Relaxed surfaces of CaNi4Ga6 (P-6m2)

Miller indices refer to the conventional cell with roughly a = 7.0 Å, c = 4.0 Å. A slab's termination, or an adsorbate's site, needn't be the most stable one. Unless it was free, the lattice is the bulk crystal's, which may come from another functional.

A (10-10) slab (2 Ca, 12 Ga and 8 Ni atoms), relaxed in RPBE with the first 8 atoms held:
22
Lattice="3.9927 0 0 0 7.0732 0 0 0 26.0627" pbc="T T F"
Ni 1.996 1.292 11.131
Ni 1.996 5.781 11.131
Ga 0 0 12.012
Ca 0 3.537 12.427
Ga 1.996 1.444 13.636
Ga 1.996 5.63 13.636
Ni 0 0 14.469
Ni 1.996 3.537 15.018
Ga 1.996 2.08 7.599
Ga 1.996 4.993 7.599
Ni 0 3.537 8.248
Ni 1.996 0 8.895
Ga 0 1.432 9.558
Ga 0 5.642 9.558
Ga 1.996 3.537 10.082
Ga 0 2.129 15.707
Ga 0 4.944 15.707
Ga 1.996 0 16.097
Ni 1.996 2.257 17.307
Ni 1.996 4.816 17.307
Ga 0 3.537 18.164
Ca 0 0 18.322

A (10-10) slab with H added as an adsorbate (4 Ca, 24 Ga, 1 H and 16 Ni atoms), relaxed in RPBE with the first 30 atoms held:
45
Lattice="-7.9854 0 0 -3.9927 -7.0732 0 0 0 26.0627" pbc="T T F"
Ga -9.982 -4.993 6.349
Ga -5.989 -4.993 6.349
Ga -5.989 -2.08 6.349
Ga -1.996 -2.08 6.349
Ni -7.985 -3.537 6.998
Ni -3.993 -3.537 6.998
Ni -5.989 0 7.645
Ni -1.996 0 7.645
Ga -7.985 -5.642 8.308
Ga -3.993 -5.642 8.308
Ga -7.985 -1.432 8.308
Ga -3.993 -1.432 8.308
Ga -5.989 -3.537 8.832
Ga -1.996 -3.537 8.832
Ni -9.982 -5.781 9.881
Ni -5.989 -5.781 9.881
Ni -5.989 -1.292 9.881
Ni -1.996 -1.292 9.881
Ga -3.993 0 10.762
Ga 0 0 10.762
Ca -7.985 -3.537 11.177
Ca -3.993 -3.537 11.177
Ga -9.982 -5.63 12.386
Ga -5.989 -5.63 12.386
Ga -5.989 -1.444 12.386
Ga -1.996 -1.444 12.386
Ni -3.993 0 13.219
Ni 0 0 13.219
Ni -5.989 -3.537 13.768
Ni -1.996 -3.537 13.768
Ga -7.988 -2.127 14.417
Ga -3.99 -2.127 14.417
Ga -7.997 -4.939 14.467
Ga -3.981 -4.939 14.467
Ga -5.99 -0.013 14.801
Ga -5.989 -7.059 14.854
Ni -5.989 -2.231 16.022
Ni -1.997 -2.236 16.03
Ni -5.99 -4.793 16.055
Ni -9.982 -4.849 16.194
Ga -7.968 -3.465 16.884
Ga -4.011 -3.465 16.884
Ca -11.937 -7.033 17.064
Ca -8.027 -7.035 17.062
H -9.982 -5.714 17.532

A (10-10) slab with H added as an adsorbate (4 Ca, 24 Ga, 1 H and 16 Ni atoms), relaxed in RPBE with the first 30 atoms held:
45
Lattice="-7.9854 0 0 -3.9927 -7.0732 0 0 0 26.0627" pbc="T T F"
Ca -3.993 0 6.491
Ca 0 0 6.491
Ga -7.985 -3.537 6.649
Ga -3.993 -3.537 6.649
Ni -9.982 -4.816 7.505
Ni -5.989 -4.816 7.505
Ni -5.989 -2.257 7.505
Ni -1.996 -2.257 7.505
Ga -5.989 0 8.716
Ga -1.996 0 8.716
Ga -7.985 -4.944 9.106
Ga -3.993 -4.944 9.106
Ga -7.985 -2.129 9.106
Ga -3.993 -2.129 9.106
Ni -5.989 -3.537 9.794
Ni -1.996 -3.537 9.794
Ni -3.993 0 10.344
Ni 0 0 10.344
Ga -9.982 -5.63 11.177
Ga -5.989 -5.63 11.177
Ga -5.989 -1.444 11.177
Ga -1.996 -1.444 11.177
Ca -7.985 -3.537 12.386
Ca -3.993 -3.537 12.386
Ga -3.993 0 12.8
Ga 0 0 12.8
Ni -9.982 -5.781 13.681
Ni -5.989 -5.781 13.681
Ni -5.989 -1.292 13.681
Ni -1.996 -1.292 13.681
Ga -5.989 -3.545 14.716
Ga -1.996 -3.535 14.719
Ga -7.975 -5.612 15.235
Ga -4.003 -5.612 15.235
Ga -7.99 -1.433 15.243
Ga -3.988 -1.433 15.243
Ni -5.989 -7.066 15.919
Ni -9.982 -7.056 15.953
Ni -7.988 -3.527 16.586
Ni -3.99 -3.527 16.586
Ga -5.989 -4.998 17.235
Ga -9.982 -4.891 17.186
Ga -5.989 -2.138 17.152
Ga -1.996 -2.049 17.261
H -9.982 -6.765 17.494

A (10-10) slab with OH added as an adsorbate (4 Ca, 24 Ga, 1 H, 16 Ni and 1 O atoms), relaxed in RPBE with the first 30 atoms held:
46
Lattice="-7.9854 0 0 -3.9927 -7.0732 0 0 0 26.0627" pbc="T T F"
Ga -9.982 -4.993 6.349
Ga -5.989 -4.993 6.349
Ga -5.989 -2.08 6.349
Ga -1.996 -2.08 6.349
Ni -7.985 -3.537 6.998
Ni -3.993 -3.537 6.998
Ni -5.989 0 7.645
Ni -1.996 0 7.645
Ga -7.985 -5.642 8.308
Ga -3.993 -5.642 8.308
Ga -7.985 -1.432 8.308
Ga -3.993 -1.432 8.308
Ga -5.989 -3.537 8.832
Ga -1.996 -3.537 8.832
Ni -9.982 -5.781 9.881
Ni -5.989 -5.781 9.881
Ni -5.989 -1.292 9.881
Ni -1.996 -1.292 9.881
Ga -3.993 0 10.762
Ga 0 0 10.762
Ca -7.985 -3.537 11.177
Ca -3.993 -3.537 11.177
Ga -9.982 -5.63 12.386
Ga -5.989 -5.63 12.386
Ga -5.989 -1.444 12.386
Ga -1.996 -1.444 12.386
Ni -3.993 0 13.219
Ni 0 0 13.219
Ni -5.989 -3.537 13.768
Ni -1.996 -3.537 13.768
Ga -7.964 -2.115 14.443
Ga -4.014 -2.115 14.443
Ga -8.007 -4.961 14.451
Ga -3.972 -4.961 14.451
Ga -5.989 -7.071 14.862
Ga -5.989 0.001 14.998
Ni -5.989 -4.782 15.968
Ni -1.996 -2.278 15.968
Ni -9.982 -4.814 16.063
Ni -5.989 -2.259 16.06
Ga -7.992 -3.529 16.882
Ga -3.986 -3.529 16.882
Ca -3.78 -0.016 17.346
Ca -0.213 -0.016 17.345
O -5.989 -6.934 18.724
H -5.989 -6.314 19.47

A (10-10) slab (2 Ca, 12 Ga and 8 Ni atoms), relaxed in RPBE with the first 11 atoms held:
22
Lattice="3.9927 0 0 0 7.0732 0 0 0 26.0627" pbc="T T F"
Ga 1.996 2.08 6.349
Ga 1.996 4.993 6.349
Ni 0 3.537 6.998
Ni 1.996 0 7.645
Ga 0 1.432 8.308
Ga 0 5.642 8.308
Ga 1.996 3.537 8.832
Ni 1.996 1.292 9.881
Ni 1.996 5.781 9.881
Ga 0 0 10.762
Ca 0 3.537 11.177
Ga 1.996 1.454 12.367
Ga 1.996 5.619 12.367
Ni 0 0 13.237
Ni 1.996 3.537 13.792
Ga 0 2.128 14.461
Ga 0 4.945 14.461
Ga 1.996 0 14.843
Ni 1.996 2.256 16.065
Ni 1.996 4.817 16.065
Ga 0 3.537 16.922
Ca 0 0 17.07

A (10-10) slab with H added as an adsorbate (4 Ca, 24 Ga, 1 H and 16 Ni atoms), relaxed in RPBE with the first 22 atoms held:
45
Lattice="-7.9854 0 0 -3.9927 -7.0732 0 0 0 26.0627" pbc="T T F"
Ga -9.982 -4.993 6.349
Ga -5.989 -4.993 6.349
Ga -5.989 -2.08 6.349
Ga -1.996 -2.08 6.349
Ni -7.985 -3.537 6.998
Ni -3.993 -3.537 6.998
Ni -5.989 0 7.645
Ni -1.996 0 7.645
Ga -7.985 -5.642 8.308
Ga -3.993 -5.642 8.308
Ga -7.985 -1.432 8.308
Ga -3.993 -1.432 8.308
Ga -5.989 -3.537 8.832
Ga -1.996 -3.537 8.832
Ni -9.982 -5.781 9.881
Ni -5.989 -5.781 9.881
Ni -5.989 -1.292 9.881
Ni -1.996 -1.292 9.881
Ga -3.993 0 10.762
Ga 0 0 10.762
Ca -7.985 -3.537 11.177
Ca -3.993 -3.537 11.177
Ga -9.982 -5.623 12.346
Ga -5.989 -5.615 12.384
Ga -5.989 -1.474 12.369
Ga -1.996 -1.468 12.368
Ni -7.994 -0.033 13.225
Ni -3.984 -0.033 13.225
Ni -9.982 -3.549 13.766
Ni -5.989 -3.5 13.879
Ga -7.982 -4.964 14.416
Ga -3.996 -4.964 14.416
Ga -7.99 -2.139 14.492
Ga -3.988 -2.139 14.492
Ga -5.989 0.001 14.786
Ga -1.996 -0.022 14.856
Ni -9.982 -4.854 16.018
Ni -5.989 -4.854 16.059
Ni -1.996 -2.294 16.066
Ni -5.989 -2.225 16.219
Ga -8.002 -3.623 16.896
Ga -3.976 -3.623 16.896
Ca -7.941 -0.041 17.069
Ca -4.037 -0.041 17.069
H -5.989 -1.356 17.556

A (10-10) slab with H added as an adsorbate (4 Ca, 24 Ga, 1 H and 16 Ni atoms), relaxed in RPBE with the first 22 atoms held:
45
Lattice="-7.9854 0 0 -3.9927 -7.0732 0 0 0 26.0627" pbc="T T F"
Ca -3.993 0 6.491
Ca 0 0 6.491
Ga -7.985 -3.537 6.649
Ga -3.993 -3.537 6.649
Ni -9.982 -4.816 7.505
Ni -5.989 -4.816 7.505
Ni -5.989 -2.257 7.505
Ni -1.996 -2.257 7.505
Ga -5.989 0 8.716
Ga -1.996 0 8.716
Ga -7.985 -4.944 9.106
Ga -3.993 -4.944 9.106
Ga -7.985 -2.129 9.106
Ga -3.993 -2.129 9.106
Ni -5.989 -3.537 9.794
Ni -1.996 -3.537 9.794
Ni -3.993 0 10.344
Ni 0 0 10.344
Ga -9.982 -5.63 11.177
Ga -5.989 -5.63 11.177
Ga -5.989 -1.444 11.177
Ga -1.996 -1.444 11.177
Ca -7.985 -3.534 12.298
Ca -3.994 -3.534 12.298
Ga -11.963 -7.072 12.794
Ga -8.001 -7.072 12.794
Ni -9.982 -5.777 13.728
Ni -5.989 -5.784 13.68
Ni -5.989 -1.285 13.738
Ni -1.996 -1.288 13.689
Ga -5.989 -3.548 14.689
Ga -1.996 -3.525 14.693
Ga -7.968 -5.603 15.237
Ga -4.01 -5.603 15.237
Ga -7.998 -1.427 15.25
Ga -3.98 -1.427 15.25
Ni -5.989 -7.06 15.923
Ni -9.982 -7.048 15.974
Ni -7.989 -3.52 16.59
Ni -3.989 -3.52 16.59
Ga -5.989 -2.137 17.139
Ga -5.989 -4.989 17.234
Ga -9.982 -4.88 17.175
Ga -1.996 -2.046 17.26
H -9.982 -6.758 17.514

A (10-10) slab (4 Ca, 24 Ga and 16 Ni atoms), relaxed in r2SCAN with the first 14 atoms held:
44
Lattice="6.8911 0 0 0 7.8403 0 0 0 26.9557" pbc="T T F"
Ni 1.252 1.96 12.212
Ni 5.639 1.96 12.212
Ni 1.252 5.88 12.212
Ni 5.639 5.88 12.212
Ga 0 0 13.069
Ga 0 3.92 13.069
Ca 3.446 0 13.478
Ca 3.446 3.92 13.478
Ga 1.397 1.96 14.661
Ga 5.494 1.96 14.661
Ga 1.397 5.88 14.661
Ga 5.494 5.88 14.661
Ni 0 0 15.467
Ni 0 3.92 15.467
Ca 0 0 7.884
Ga 2.107 2.041 8.788
Ga 4.784 2.041 8.788
Ga 2.107 5.799 8.788
Ga 4.784 5.799 8.788
Ni 3.446 0 9.312
Ni 3.446 3.92 9.537
Ni 0 1.937 10.011
Ni 0 5.904 10.011
Ga 1.438 0 10.725
Ga 5.453 0 10.725
Ga 1.35 3.92 10.681
Ga 5.541 3.92 10.681
Ga 3.446 1.94 11.186
Ga 3.446 5.901 11.186
Ni 3.446 1.953 15.988
Ni 3.446 5.887 15.988
Ga 2.064 3.92 16.638
Ga 4.827 3.92 16.638
Ga 2.06 0 16.677
Ga 4.831 0 16.677
Ga 0 1.767 17.242
Ga 0 6.073 17.242
Ni 2.23 1.993 18.178
Ni 4.661 1.993 18.178
Ni 2.23 5.847 18.178
Ni 4.661 5.847 18.178
Ga 3.446 0 18.99
Ga 3.446 3.92 19.039
Ca 0 3.92 19.256

A (11-20) slab (3 Ca, 18 Ga and 12 Ni atoms), relaxed in r2SCAN:
33
Lattice="3.9201 0 0 0 11.9357 0 0 0 24.7043" pbc="T T F"
Ga 0 3.124 7.596
Ni 1.96 4.61 7.652
Ga 1.96 7.034 7.671
Ga 0 5.571 8.824
Ni 0 7.991 8.849
Ca 0 0.039 8.941
Ni 1.96 2.525 8.893
Ga 1.96 9.488 8.898
Ni 1.96 4.756 10.15
Ga 0 3.224 10.307
Ga 1.96 7.168 10.388
Ga 1.96 1.219 10.946
Ga 0 9.184 10.95
Ni 1.96 10.708 11.073
Ni 0 2.02 12.352
Ga 1.96 3.649 12.352
Ca 0 5.948 12.352
Ni 1.96 8.544 12.352
Ga 0 11.555 12.352
Ni 1.96 10.708 13.632
Ga 1.96 1.219 13.758
Ga 0 9.184 13.754
Ga 1.96 7.168 14.317
Ga 0 3.224 14.398
Ni 1.96 4.756 14.554
Ca 0 0.039 15.763
Ni 1.96 2.525 15.811
Ga 1.96 9.488 15.806
Ga 0 5.571 15.881
Ni 0 7.991 15.856
Ga 1.96 7.034 17.033
Ga 0 3.124 17.108
Ni 1.96 4.61 17.053

A (20-21) slab (5 Ca, 30 Ga and 20 Ni atoms), relaxed in r2SCAN with the first 15 atoms held:
55
Lattice="6.8911 0 0 3.4455 9.8532 0 0 0 26.1367" pbc="T T F"
Ni 6.891 3.145 11.504
Ni 3.446 5.034 12.259
Ga 3.446 2.497 12.355
Ga 3.446 9.606 12.725
Ga 4.842 7.082 12.804
Ga 8.94 7.082 12.804
Ca 6.891 9.358 13.05
Ni 1.252 1.831 13.23
Ni 5.639 1.831 13.23
Ga 5.522 4.308 13.213
Ga 8.26 4.308 13.213
Ni 6.891 6.264 13.878
Ni 3.446 8.153 14.633
Ga 3.446 5.617 14.729
Ga 6.891 2.872 15.099
Ga 6.891 6.225 7.729
Ni 6.891 8.663 7.7
Ga 2.085 0.793 8.039
Ga 4.806 0.793 8.039
Ga 3.446 3.533 7.992
Ca 6.891 3.132 8.295
Ni 2.149 5.499 8.499
Ni 4.742 5.499 8.499
Ga 4.791 7.916 8.455
Ga 8.991 7.916 8.455
Ni 6.891 0.039 9.041
Ni 3.446 1.973 9.889
Ga 6.891 9.237 10.064
Ga 3.446 6.497 10.344
Ga 2.035 3.978 10.421
Ga 4.856 3.978 10.421
Ga 1.365 1.195 10.802
Ga 5.526 1.195 10.802
Ca 6.891 6.228 10.757
Ni 4.698 8.588 10.871
Ni 9.084 8.588 10.871
Ga 1.362 0.328 15.175
Ga 5.529 0.328 15.175
Ca 3.446 2.621 15.388
Ga 5.506 7.377 15.543
Ga 8.276 7.377 15.543
Ni 5.641 4.933 15.622
Ni 8.141 4.933 15.622
Ni 6.891 9.347 16.114
Ni 6.891 1.421 17.069
Ga 3.446 8.795 17.472
Ga 1.329 3.417 17.581
Ga 5.562 3.417 17.581
Ga 6.891 5.892 17.615
Ca 3.446 5.732 17.778
Ni 5.687 8.007 17.8
Ni 8.095 8.007 17.8
Ga 2.119 0.592 17.866
Ga 4.772 0.592 17.866
Ni 3.446 2.531 18.206

A (21-30) slab (5 Ca, 30 Ga and 20 Ni atoms), relaxed in r2SCAN with the first 22 atoms held:
55
Lattice="3.9201 0 0 0 18.232 0 0 0 27.5069" pbc="T T F"
Ga 1.96 8.06 12.021
Ni 1.96 15.51 12.01
Ga 1.96 2.077 12.508
Ca 0 13.023 12.488
Ni 1.96 5.683 12.626
Ga 0 4.174 12.797
Ni 1.96 17.876 12.83
Ga 1.96 10.7 12.936
Ni 0 9.116 13.24
Ga 0 16.412 13.23
Ga 0 6.761 13.693
Ni 1.96 3.789 14.265
Ga 1.96 14.572 14.277
Ca 0 1.302 14.744
Ga 1.96 8.588 14.764
Ni 1.96 12.194 14.881
Ni 1.96 6.156 15.085
Ga 0 10.686 15.053
Ga 1.96 17.211 15.191
Ga 0 4.692 15.486
Ni 0 15.627 15.496
Ga 0 13.273 15.949
Ga 1.96 13.18 7.724
Ni 1.96 10.78 8.132
Ga 0 9.297 8.362
Ga 1.96 15.843 8.58
Ni 0 14.306 8.721
Ga 0 11.921 9.11
Ni 1.96 8.957 9.741
Ga 1.96 1.492 9.828
Ca 0 6.531 10.271
Ga 1.96 13.757 10.377
Ni 1.96 17.416 10.367
Ga 0 15.91 10.526
Ni 1.96 11.362 10.567
Ga 1.96 4.103 10.669
Ni 0 2.662 10.871
Ga 0 9.889 11.004
Ga 0 0.302 11.428
Ga 1.96 2.82 16.459
Ni 1.96 10.297 16.563
Ca 0 7.831 16.953
Ga 1.96 15.079 16.987
Ni 1.96 0.492 17.148
Ga 0 17.2 17.26
Ni 1.96 12.625 17.365
Ga 1.96 5.38 17.458
Ga 0 11.188 17.747
Ni 0 3.911 17.793
Ga 0 1.539 18.304
Ni 1.96 16.738 18.785
Ca 0 14.339 19.059
Ga 1.96 3.18 19.153
Ni 1.96 0.791 19.629
Ga 0 17.571 19.94

A (30-31) slab (6 Ca, 36 Ga and 24 Ni atoms), relaxed in r2SCAN with the first 26 atoms held:
66
Lattice="6.8911 0 0 3.4455 13.188 0 0 0 25.6637" pbc="T T F"
Ni 3.446 6.091 11.058
Ca 6.891 10.487 11.058
Ga 4.842 8.204 11.226
Ga 8.94 8.204 11.226
Ga 3.446 3.614 11.609
Ga 5.522 5.549 12.127
Ga 8.26 5.549 12.127
Ni 6.891 7.594 12.429
Ga 6.891 0.98 12.467
Ni 1.252 3.116 12.59
Ni 5.639 3.116 12.59
Ca 3.446 0.795 12.832
Ni 3.446 9.587 12.832
Ga 4.842 11.7 13
Ga 8.94 11.7 13
Ga 3.446 7.11 13.383
Ga 5.522 9.045 13.901
Ga 8.26 9.045 13.901
Ga 6.891 4.476 14.241
Ni 6.891 11.089 14.203
Ni 5.639 6.612 14.364
Ni 8.143 6.612 14.364
Ca 3.446 4.291 14.606
Ni 3.446 13.083 14.606
Ga 1.397 2.008 14.774
Ga 5.494 2.008 14.774
Ni 6.891 12.36 7.683
Ga 2.038 1.15 7.847
Ga 4.852 1.15 7.848
Ga 6.893 9.948 8.112
Ga 4.801 11.715 8.574
Ga 8.981 11.714 8.574
Ni 6.89 0.555 8.886
Ga 3.45 7.322 8.927
Ni 4.748 9.354 9.049
Ni 9.039 9.354 9.05
Ni 3.445 2.627 9.215
Ca 6.891 7.014 9.28
Ga 2.085 4.663 9.401
Ga 4.804 4.664 9.401
Ga 3.445 0.1 9.973
Ga 1.367 2.084 10.328
Ga 5.523 2.084 10.328
Ni 6.891 4.159 10.595
Ga 3.449 10.673 10.676
Ni 4.698 12.826 10.848
Ni 9.084 12.824 10.848
Ga 3.445 10.54 15.165
Ga 5.5 12.464 15.608
Ga 8.282 12.464 15.607
Ni 3.446 1.321 15.87
Ga 6.89 7.939 16.127
Ni 5.653 10.049 16.167
Ni 8.129 10.048 16.166
Ca 3.446 7.728 16.338
Ni 6.891 3.408 16.439
Ga 5.566 5.463 16.577
Ga 8.215 5.465 16.578
Ga 6.892 1.072 17.231
Ga 2.119 2.734 17.377
Ga 4.772 2.735 17.378
Ni 3.444 4.706 17.375
Ni 2.228 0.296 17.729
Ni 4.665 0.297 17.727
Ga 6.892 11.367 17.79
Ca 3.446 11.398 17.994
